Relaxed surfaces of Ba6Hf3O14 (C2/c)

Miller indices refer to the conventional cell with roughly a = 41.2 Å, b = 4.2 Å, c = 8.4 Å, beta = 95.8°. A slab's termination, or an adsorbate's site, needn't be the most stable one. Unless it was free, the lattice is the bulk crystal's, which may come from another functional.

A (11-3) slab (60 Ba, 30 Hf and 140 O atoms), relaxed in r2SCAN+rVV10 with the first 96 atoms held:
230
Lattice="15.0782 0 0 -2.8566 20.4124 0 0 0 29.1178" pbc="T T F"
O 10.829 8.663 12.167
Ba 13.573 8.696 12.3
Ba -1.125 14.137 12.279
O 6.415 16.095 12.326
Ba -1.124 18.19 12.379
O 6.415 20.251 12.431
Ba 1.732 1.9 12.483
O 9.271 3.995 12.536
Ba 1.729 5.953 12.585
O 0.976 8.624 12.564
O 2.423 8.649 12.744
O -1.334 11.45 12.941
O 1.704 13.992 12.898
Hf 1.766 16.055 12.91
O 9.328 16.081 12.895
Ba 4.97 8.678 13.009
Ba 1.436 11.383 13.011
O 1.762 18.158 12.966
Hf 1.775 20.237 13.01
O 9.314 20.237 13.01
O 4.643 1.902 13.054
Hf 4.64 4.006 13.11
O 12.156 3.98 13.125
O 4.701 6.069 13.122
O 7.74 8.611 13.079
O 3.982 11.412 13.276
Ba 4.676 14.108 13.435
O 5.43 11.437 13.456
O 12.213 16.066 13.484
Ba 4.674 18.16 13.538
Ba 7.53 1.871 13.641
O 12.213 20.222 13.589
O -0.009 3.966 13.694
Ba 7.531 5.924 13.741
Ba 7.911 11.365 13.72
O 10.655 11.398 13.853
O 7.642 13.965 13.964
Hf 7.581 16.026 14.058
O 0.019 16.051 14.074
O 7.585 18.129 14.108
O 10.417 1.873 14.23
O 0.033 20.207 14.169
Hf 7.573 20.207 14.169
O 2.904 3.951 14.264
Hf 10.42 3.976 14.28
O 10.36 6.037 14.374
O 7.347 8.604 14.485
Ba 10.091 8.637 14.618
Ba 10.471 14.078 14.597
O 2.932 16.036 14.643
Ba 10.472 18.131 14.696
O 2.932 20.193 14.748
Ba 13.328 1.842 14.8
O 5.789 3.936 14.853
Ba 13.325 5.894 14.903
O 12.571 8.566 14.882
O -1.059 8.59 15.062
O -1.778 13.933 15.216
Hf -1.716 15.996 15.228
O 5.846 16.022 15.213
Ba 1.487 8.619 15.327
Ba 13.032 11.324 15.329
O 10.262 11.391 15.258
O -1.72 18.1 15.283
Hf -1.708 20.178 15.328
O 5.831 20.178 15.328
O 1.161 1.844 15.372
Hf 1.157 3.947 15.428
O 8.673 3.921 15.442
O 1.219 6.01 15.44
O 4.258 8.552 15.397
O 0.5 11.354 15.594
O 1.948 11.378 15.774
Ba 1.194 14.049 15.753
O 8.73 16.007 15.802
Ba 1.191 18.102 15.855
O 8.73 20.163 15.907
Ba 4.048 1.812 15.959
O 11.587 3.907 16.012
Ba 4.428 11.306 16.038
Ba 4.048 5.865 16.059
O 7.172 11.339 16.171
O 4.159 13.906 16.282
Hf 4.099 15.967 16.376
O 11.615 15.993 16.391
O 4.102 18.071 16.426
O 6.934 1.814 16.547
Hf 4.09 20.149 16.487
O 11.629 20.149 16.487
Hf 6.938 3.918 16.598
O 14.5 3.892 16.582
O 6.878 5.978 16.692
O 3.865 8.546 16.802
Ba 6.608 8.578 16.936
Ba 6.988 14.02 16.914
O -0.55 15.978 16.961
O 0.745 4.148 8.224
O -0.008 8.845 8.406
O 4.133 4.136 8.783
O -0.024 14.516 8.934
O -0.21 18.27 9.033
Ba -0.134 11.346 9.069
O 2.512 11.502 9.118
Ba 14.397 2.159 9.184
Ba -0.49 6.113 9.173
O 2.364 1.707 9.278
O 3.693 20.397 9.32
Hf 2.263 4.118 9.478
O 6.896 16.045 9.529
Hf -0.579 16.269 9.541
Hf -0.609 20.21 9.674
O -0.498 8.904 9.81
O 2.193 6.125 9.906
Ba 5.041 2.071 9.976
Ba 2.103 8.728 9.986
Ba 2.336 14.079 10.149
Ba 2.475 18.297 10.121
O 12.668 0.08 10.226
O 12.81 4.061 10.221
Ba 4.956 6.036 10.163
O 9.834 16.04 10.165
O 8.623 5.668 10.282
O 4.557 8.709 10.287
O 8.451 1.973 10.462
O 5.999 8.614 10.472
O 2.1 11.476 10.539
Ba 5.013 11.436 10.611
O -2.13 16.125 10.632
O 5.177 18.252 10.584
O 11.229 8.641 10.731
Ba 8.495 8.84 10.671
O 4.921 14.074 10.651
Hf 5.407 16.098 10.673
O -2.214 20.24 10.673
Hf 5.06 20.292 10.701
Ba 8.408 18.012 10.798
O 0.647 3.878 10.921
Hf 8.176 3.913 10.94
O 7.494 11.365 10.892
Ba 8.302 14.218 10.87
O 8.937 11.434 11.082
O 0.64 16.238 11.066
O 0.705 20.204 11.118
Ba 11.193 1.808 11.413
O 3.455 3.928 11.429
Ba 11.142 5.981 11.43
O -0.989 11.526 11.496
Ba 11.349 11.488 11.515
O 3.364 16.195 11.558
Hf 11.056 16.034 11.674
O 6.413 4.013 11.765
O 11.088 18.16 11.841
Hf 10.98 20.171 11.82
O 13.957 1.918 11.919
Hf 13.944 4.012 11.945
O 11.211 13.962 11.856
O 13.884 6.114 11.987
O 3.582 20.308 11.996
Ba 7.095 18.142 16.887
O -0.415 20.194 16.943
Ba 9.848 1.727 17.198
O 2.171 3.83 17.224
Ba 9.804 5.893 17.306
O 9.109 8.533 17.343
O 2.356 15.967 17.334
O 9.797 18.023 17.544
O 5.14 3.923 17.605
Hf 12.634 3.893 17.647
O 10.547 8.508 17.621
O 6.747 11.362 17.58
O 9.608 13.881 17.645
Hf 9.957 15.966 17.55
O 12.873 1.845 17.699
O 12.986 5.925 17.682
Ba 9.634 11.259 17.694
Hf 9.902 20.146 17.728
O 0.763 8.532 17.764
Ba 13.113 8.635 17.772
O 12.167 11.204 17.794
O 2.471 20.148 17.761
O -1.475 11.292 18.014
Ba 0.617 5.888 18.116
O 5.429 19.956 18.077
Ba 13.012 14.055 18.229
O 5.162 15.974 18.247
O 8.124 3.831 18.286
Ba 0.521 1.441 18.396
Ba 0.956 11.282 18.409
O 0.849 13.805 18.404
O 3.705 11.158 18.596
Ba -2.178 17.89 18.576
O 8.044 16.049 18.669
O 0.769 18.063 18.662
Hf 0.507 20.11 18.671
O 3.476 1.79 18.822
O 3.145 5.885 18.785
Hf 0.697 15.903 18.825
O 8.128 19.941 18.825
Hf 3.639 3.864 18.855
O 11.061 3.889 18.854
O 0.37 8.484 19.188
Ba 3.097 8.451 19.236
Ba 3.387 13.943 19.228
Ba 3.371 18.044 19.328
O 10.998 19.839 19.323
O 10.74 15.936 19.393
O 5.539 8.485 19.525
O -1.058 15.787 19.664
Hf 6.451 16.088 19.709
O -1.114 20.053 19.674
O 9.211 5.954 19.83
O 6.957 8.571 19.831
O 9.233 1.708 19.888
Hf 9.214 3.871 19.941
Hf 6.207 20.104 19.865
Ba 6.403 5.761 19.967
Ba 6.032 11.11 20
O 3.288 11.203 20.022
Ba 6.344 1.915 20.086
Ba 9.371 8.523 20.094
O 2.221 15.863 20.112
O 8.558 11.248 20.167
O 10.035 11.285 20.286
Ba 9.287 13.851 20.255
Ba 9.468 18.138 20.258
O 6.559 14.256 20.387
O 6.608 17.977 20.37
O 4.676 3.96 20.459
O 4.46 20.017 20.694
O 7.709 3.874 21.127

A (20-3) slab (48 Ba, 24 Hf and 112 O atoms), relaxed in r2SCAN+rVV10 with the first 70 atoms held:
184
Lattice="4.1836 0 0 2.0918 61.2615 0 0 0 26.806" pbc="T T F"
Ba 1.685 29.001 11.353
Ba 2.09 34.439 11.481
O 4.184 36.397 11.557
Ba 2.092 38.49 11.636
O 2.617 49.377 11.59
O 4.184 40.551 11.714
O 2.617 31.725 11.838
Ba 2.092 42.612 11.792
O 4.184 44.706 11.871
Ba 2.09 46.663 11.947
Ba 5.869 52.101 12.075
O 2.008 54.704 12.174
O 0.581 11.317 12.28
Hf 2.081 56.765 12.251
O 4.166 56.791 12.252
O 2.077 58.868 12.331
Hf 2.092 60.945 12.41
O 4.184 60.945 12.41
O 4.198 1.761 12.489
O 5.695 49.312 12.54
O 2.109 3.838 12.567
Hf 4.194 3.864 12.569
O 4.267 5.925 12.645
Ba 0.407 8.528 12.744
Ba 4.186 13.966 12.872
O 2.092 15.923 12.948
Ba 4.184 18.017 13.028
O 3.658 28.904 12.981
O 2.092 20.078 13.106
O 3.658 11.252 13.23
Ba 4.184 22.139 13.184
O 2.092 24.232 13.263
Ba 4.186 26.19 13.339
Ba 4.59 31.628 13.467
O 4.267 34.231 13.566
O 2.109 36.318 13.644
Hf 4.194 36.292 13.643
O 4.198 38.395 13.723
O 3.603 52.105 13.672
O 2.092 40.472 13.802
Hf 4.184 40.472 13.802
O 4.764 28.839 13.931
O 4.169 42.549 13.88
O 2.074 44.626 13.959
Hf 4.173 44.652 13.96
O 4.1 46.713 14.037
Ba 3.777 49.316 14.136
Ba 4.182 54.754 14.264
O 2.092 56.712 14.34
O 2.617 8.43 14.373
Ba 4.184 58.806 14.419
O 2.092 60.866 14.497
Ba 2.092 1.665 14.576
O 4.709 52.04 14.622
O 4.184 3.759 14.655
Ba 2.09 5.716 14.731
Ba 1.685 11.154 14.859
O 2.008 13.758 14.958
Hf 2.081 15.819 15.035
O 4.166 15.845 15.036
O 2.077 17.922 15.115
O 2.672 31.632 15.064
Hf 2.092 19.999 15.193
O 4.184 19.999 15.193
O 1.511 8.366 15.323
O 2.107 22.076 15.272
Hf 2.102 24.179 15.352
O 4.201 24.153 15.351
O 2.175 26.24 15.429
Ba 2.498 28.843 15.528
Ba 2.542 52.364 7.957
O 4.196 57.028 8.127
O 3.411 11.541 8.151
O 2.113 54.973 8.214
Hf 2.105 56.988 8.199
O 2.099 59.099 8.188
O 4.18 1.969 8.348
O 2.396 50.027 8.307
Hf 2.093 61.14 8.348
O 4.185 61.161 8.318
O 2.085 4.059 8.45
Hf 4.181 4.036 8.514
Ba 3.986 8.635 8.491
O 4.155 6.118 8.67
Ba 4.287 14.055 8.8
O 2.108 16.104 8.772
O 2.092 20.258 8.947
O 4.807 29.118 8.874
Ba 4.201 18.155 8.995
O 4.552 11.417 9.054
O 2.081 24.43 9.088
Ba 4.161 22.289 9.152
Ba 4.056 26.429 9.288
Ba 3.779 31.776 9.357
O 4.736 52.317 9.424
O 2.074 36.411 9.527
Ba 4.462 49.28 9.535
O 4.124 34.331 9.635
Hf 4.174 36.417 9.597
O 4.172 38.503 9.638
O 2.09 40.571 9.723
O 3.707 29.036 9.84
Hf 4.183 40.599 9.753
O 4.187 42.638 9.778
O 1.778 8.628 9.92
O 2.099 44.697 9.862
Hf 4.186 44.772 9.904
O 4.218 46.747 10.046
Ba 4.216 54.943 10.029
O 2.096 56.984 10.167
Ba 4.186 58.989 10.183
Ba 2.093 1.845 10.341
O 2.092 61.062 10.309
O 3.657 52.327 10.401
O 4.181 3.9 10.469
Ba 2.095 5.895 10.5
Ba 2.43 11.285 10.619
O 2.186 13.915 10.702
Hf 2.126 15.974 10.805
O 1.551 31.76 10.839
O 2.83 8.558 10.925
O 4.216 16.022 10.857
O 2.113 18.087 10.92
Hf 2.091 20.16 10.978
O 4.183 20.17 11.011
O 2.067 22.247 11.076
Hf 2.053 24.348 11.121
O 4.148 24.316 11.171
O 1.996 26.42 11.204
Ba 2.085 34.28 15.701
O 4.182 36.27 15.727
Ba 2.093 38.331 15.886
O 4.187 40.381 15.89
O 5.699 49.239 15.928
Ba 2.099 42.464 16.04
O 4.195 44.497 16.042
O 1.698 31.543 16.143
Ba 2.12 46.526 16.181
Ba 2.428 51.918 16.281
O 3.727 11.327 16.443
O 2.174 54.496 16.396
O 4.212 56.596 16.443
Hf 2.121 56.588 16.474
O 2.11 58.667 16.529
O 4.182 60.728 16.592
Hf 2.09 60.773 16.621
O 4.158 1.554 16.657
O 2.057 3.585 16.715
Hf 4.148 3.69 16.779
O 4.081 5.706 16.901
O 2.606 49.166 16.896
Ba 4.077 13.865 16.966
Ba 4.187 17.863 17.039
O 2.071 15.797 17.095
O 4.592 28.78 17.11
O 2.089 19.945 17.239
Ba 4.188 21.974 17.197
Ba 3.954 8.555 17.319
O 0.653 11.355 17.349
O 2.095 24.127 17.41
Ba 4.275 26.074 17.381
O 4.149 34.051 17.509
Ba 3.928 31.482 17.612
Hf 4.177 36.136 17.686
O 2.082 36.118 17.757
O 4.181 38.216 17.834
O 4.614 51.878 17.846
O 2.097 40.296 17.886
Hf 4.188 40.32 17.853
O 3.438 28.695 18.009
O 4.201 42.377 17.995
Hf 4.206 44.504 18.005
O 4.249 46.55 18.006
O 2.119 44.474 18.069
Ba 4.565 49.183 18.335
Ba 4.268 54.576 18.321
Ba 4.195 58.684 18.448
O 1.871 7.802 18.51
O 2.106 56.452 18.513
Ba 2.07 1.528 18.595
O 2.093 60.63 18.651
O 4.164 3.458 18.812
Ba 2.014 5.476 18.793
O 3.524 51.784 18.794
